Relaxed structures from a DFT study of (1,3-cyclohexadiene)(methylcyclopentadienyl)iridium adsorbed on bare Ir(111)

They can include metastable forms and reference structures, such as a clean host or a free molecule. Learned potentials proposed many of the starting structures, and made any amorphous part.

A slab (C12H15Ir65), relaxed in r2SCAN+rVV10 with the first 32 atoms held:
92
Lattice="10.8437 0 0 -5.4218 9.3909 0 0 0 31" pbc="T T F"
Ir 0 1.565 5
Ir 2.711 1.565 5
Ir 5.422 1.565 5
Ir 8.133 1.565 5
Ir -1.355 3.913 5
Ir 1.355 3.913 5
Ir 4.066 3.913 5
Ir 6.777 3.913 5
Ir -2.711 6.261 5
Ir 0 6.261 5
Ir 2.711 6.261 5
Ir 5.422 6.261 5
Ir -4.066 8.608 5
Ir -1.355 8.608 5
Ir 1.355 8.608 5
Ir 4.066 8.608 5
Ir 1.355 0.783 7.213
Ir 4.066 0.783 7.213
Ir 6.777 0.783 7.213
Ir 9.488 0.783 7.213
Ir 0 3.13 7.213
Ir 2.711 3.13 7.213
Ir 5.422 3.13 7.213
Ir 8.133 3.13 7.213
Ir -1.355 5.478 7.213
Ir 1.355 5.478 7.213
Ir 4.066 5.478 7.213
Ir 6.777 5.478 7.213
Ir -2.711 7.826 7.213
Ir 0 7.826 7.213
Ir 2.711 7.826 7.213
Ir 5.422 7.826 7.213
Ir -1.35 2.349 9.381
Ir 6.779 2.346 9.378
Ir 1.366 2.351 9.382
Ir 4.076 2.352 9.397
Ir 0.003 4.691 9.386
Ir 2.73 4.689 9.4
Ir 5.425 4.694 9.43
Ir 8.117 4.695 9.4
Ir -1.353 7.037 9.392
Ir 1.386 7.029 9.404
Ir 4.082 7.034 9.402
Ir 6.76 7.018 9.448
Ir -5.412 9.384 9.383
Ir -2.705 9.387 9.381
Ir 0.008 9.389 9.384
Ir 2.72 9.386 9.384
Ir 0.007 6.271 11.537
Ir 4.068 8.669 11.545
Ir 0.01 1.576 11.556
Ir 2.711 1.563 11.558
Ir 5.434 1.562 11.553
Ir 8.136 1.571 11.552
Ir -1.339 3.901 11.556
Ir 1.337 3.897 11.553
Ir 4.085 3.864 11.62
Ir 6.809 3.889 11.615
Ir -2.697 6.267 11.583
Ir 2.679 6.295 11.623
Ir -1.355 8.624 11.554
Ir 1.34 8.634 11.558
Ir -4.053 8.654 11.569
Ir 5.458 6.341 11.915
C 3.832 5.808 13.419
H 2.727 6.202 13.472
C 4.077 4.361 13.656
Ir 7.227 5.247 13.847
H -0.946 6.462 13.861
H 3.91 8.575 13.953
H 3.242 3.81 14.1
H -1.066 3.911 14.057
C 4.792 6.609 14.14
C 5.289 4.338 14.532
C -1.713 4.559 14.645
C -1.632 5.98 14.553
C 4.606 8.018 14.594
H 5.55 8.566 14.608
C 5.539 5.676 14.997
H 5.484 3.459 15.132
H -2.695 7.752 15.088
C -2.587 6.693 15.308
H 7.866 3.009 15.401
C 8.071 4.075 15.469
H 4.192 8.013 15.611
H 5.751 5.955 16.019
C -2.846 6.247 16.73
C 7.811 4.722 16.809
H 6.8 4.47 17.143
H -3.706 6.776 17.147
H -1.988 6.562 17.335
H -2.358 4.283 17.553

A slab (C12H15Ir65), relaxed in rev-vdW-DF2 with the first 32 atoms held:
92
Lattice="10.9141 0 0 -5.4571 9.4519 0 0 0 31.2015" pbc="T T F"
Ir 0 1.575 5.032
Ir 2.729 1.575 5.032
Ir 5.457 1.575 5.032
Ir 8.186 1.575 5.032
Ir -1.364 3.938 5.032
Ir 1.364 3.938 5.032
Ir 4.092 3.938 5.032
Ir 6.821 3.938 5.032
Ir -2.729 6.302 5.032
Ir 0 6.302 5.032
Ir 2.729 6.302 5.032
Ir 5.457 6.302 5.032
Ir -4.092 8.664 5.032
Ir -1.364 8.664 5.032
Ir 1.364 8.664 5.032
Ir 4.092 8.664 5.032
Ir 1.364 0.788 7.26
Ir 4.092 0.788 7.26
Ir 6.821 0.788 7.26
Ir 9.55 0.788 7.26
Ir 0 3.15 7.26
Ir 2.729 3.15 7.26
Ir 5.457 3.15 7.26
Ir 8.186 3.15 7.26
Ir -1.364 5.514 7.26
Ir 1.364 5.514 7.26
Ir 4.092 5.514 7.26
Ir 6.821 5.514 7.26
Ir -2.729 7.877 7.26
Ir 0 7.877 7.26
Ir 2.729 7.877 7.26
Ir 5.457 7.877 7.26
Ir -1.361 2.365 9.442
Ir 1.373 2.366 9.444
Ir 6.822 2.362 9.439
Ir 0.002 4.722 9.446
Ir -5.448 9.446 9.444
Ir -2.723 9.449 9.443
Ir 2.736 9.448 9.444
Ir 0.006 9.451 9.444
Ir 4.101 2.369 9.459
Ir 2.746 4.72 9.461
Ir 5.46 4.726 9.493
Ir 8.17 4.727 9.46
Ir -1.363 7.084 9.452
Ir 1.393 7.077 9.462
Ir 4.109 7.08 9.464
Ir 6.803 7.064 9.509
Ir 0.008 1.587 11.632
Ir 2.728 1.574 11.634
Ir 5.469 1.572 11.629
Ir 8.188 1.581 11.627
Ir -1.349 3.928 11.631
Ir 1.344 3.924 11.628
Ir 0.006 6.312 11.613
Ir -4.082 8.712 11.645
Ir -1.364 8.679 11.63
Ir 1.349 8.689 11.633
Ir 4.093 8.725 11.619
Ir 4.108 3.893 11.694
Ir 6.85 3.914 11.688
Ir -2.714 6.31 11.659
Ir 2.697 6.334 11.691
Ir 5.495 6.385 11.998
C 3.844 5.847 13.518
H 2.742 6.233 13.591
C 4.099 4.396 13.743
Ir 7.27 5.272 13.927
H -0.964 6.492 13.97
H 3.95 8.632 14.043
H -1.075 3.927 14.137
H 3.263 3.828 14.182
C 4.822 6.649 14.229
C 5.317 4.368 14.615
C -1.733 4.569 14.735
C -1.653 5.997 14.662
C 4.632 8.058 14.698
H 5.586 8.603 14.742
C 5.576 5.709 15.081
H 5.512 3.48 15.216
H -2.719 7.772 15.232
C -2.607 6.702 15.434
H 7.908 2.997 15.462
C 8.115 4.07 15.547
H 4.191 8.042 15.714
H 5.784 5.986 16.114
C -2.874 6.227 16.848
C 7.843 4.698 16.898
H 6.82 4.443 17.222
H -3.739 6.757 17.278
H -2.012 6.528 17.469
H -2.402 4.239 17.648

A slab (C12H15Ir65), relaxed in vdW-DF2 with the first 32 atoms held:
92
Lattice="11.2731 0 0 -5.6365 9.7628 0 0 0 32.2276" pbc="T T F"
Ir 0 1.627 5.198
Ir 2.818 1.627 5.198
Ir 5.637 1.627 5.198
Ir 8.455 1.627 5.198
Ir -1.409 4.068 5.198
Ir 1.409 4.068 5.198
Ir 4.227 4.068 5.198
Ir 7.045 4.068 5.198
Ir -2.818 6.509 5.198
Ir 0 6.509 5.198
Ir 2.818 6.509 5.198
Ir 5.637 6.509 5.198
Ir -4.227 8.949 5.198
Ir -1.409 8.949 5.198
Ir 1.409 8.949 5.198
Ir 4.227 8.949 5.198
Ir 1.409 0.814 7.499
Ir 4.227 0.814 7.499
Ir 7.045 0.814 7.499
Ir 9.864 0.814 7.499
Ir 0 3.254 7.499
Ir 2.818 3.254 7.499
Ir 5.637 3.254 7.499
Ir 8.455 3.254 7.499
Ir -1.409 5.695 7.499
Ir 1.409 5.695 7.499
Ir 4.227 5.695 7.499
Ir 7.045 5.695 7.499
Ir -2.818 8.136 7.499
Ir 0 8.136 7.499
Ir 2.818 8.136 7.499
Ir 5.637 8.136 7.499
Ir 1.418 2.437 9.744
Ir 0.001 4.884 9.75
Ir -1.405 7.323 9.741
Ir 4.218 7.317 9.749
Ir 2.824 0.001 9.755
Ir 5.639 0.004 9.757
Ir 8.452 0.004 9.756
Ir 9.86 2.44 9.753
Ir 4.234 2.461 9.786
Ir 7.04 2.467 9.781
Ir 2.833 4.871 9.781
Ir 5.623 4.885 9.799
Ir 8.442 4.883 9.769
Ir 1.427 7.312 9.776
Ir 7.047 7.306 9.769
Ir -5.63 9.758 9.752
Ir -0.001 1.619 12.019
Ir 2.81 1.608 12.014
Ir 5.65 1.61 12.021
Ir 8.455 1.621 12.021
Ir -1.379 4.048 12.004
Ir 1.365 4.044 11.99
Ir -0.01 6.511 12.003
Ir 2.839 6.525 12.042
Ir -1.408 8.941 12.016
Ir -4.222 8.981 12.03
Ir 1.404 8.956 12.024
Ir 4.239 8.953 12.007
Ir 7.062 4.048 12.113
Ir -2.815 6.518 12.07
Ir 5.662 6.561 12.09
Ir 4.196 4.048 12.163
Ir 7.056 5.649 14.235
C 3.978 4.287 14.385
H 2.159 5.656 14.447
H 3.456 3.361 14.62
H -1.532 5.162 14.584
C 3.221 5.55 14.624
H -1.134 7.553 15.097
H 4.189 8.575 15.14
C 5.247 4.468 15.162
C -2.205 5.649 15.278
C 3.987 6.448 15.346
H 5.747 3.61 15.588
H 2.567 8.05 15.588
C 5.229 5.785 15.719
C -1.819 6.996 15.727
C 3.628 7.849 15.743
H 8.217 3.786 15.918
C 8.189 4.863 16.065
H 5.762 6.107 16.597
H 3.878 8.037 16.792
C -2.289 7.535 16.869
H -1.982 8.534 17.161
C 7.909 5.296 17.504
H 6.998 7.294 17.592
C -3.292 6.829 17.752
H 6.959 4.895 17.87
H -2.588 4.811 18.114
H -3.062 7.015 18.806
